Relaxed structures from a DFT study of gaseous SiOBr2; name: dibromooxosilicon

They can include metastable forms and fragments. An ion may have rearranged or come apart. Learned potentials proposed many of the starting structures.

The neutral form of SiOBr2 (2 Br, 1 O and 1 Si atoms, singlet), relaxed in ωB97X-D3(BJ):
4
pbc="F F F"
Si 0.245 0.023 0.043
O 1.722 0.161 0.305
Br -1.073 1.62 -0.575
Br -0.894 -1.804 0.227

The cation of SiOBr2 (2 Br, 1 O and 1 Si atoms, charge +1, doublet), relaxed in ωB97X-D3(BJ):
4
pbc="F F F"
Si 0.051 0.005 0.011
O 1.639 0.143 0.282
Br -0.931 1.755 -0.57
Br -0.759 -1.903 0.277

The anion of SiOBr2 (2 Br, 1 O and 1 Si atoms, charge -1, doublet), relaxed in ωB97X-D3(BJ):
4
pbc="F F F"
Si 0.27 0.128 0.48
O 1.74 0.096 0.019
Br -1.097 1.638 -0.664
Br -0.913 -1.862 0.165
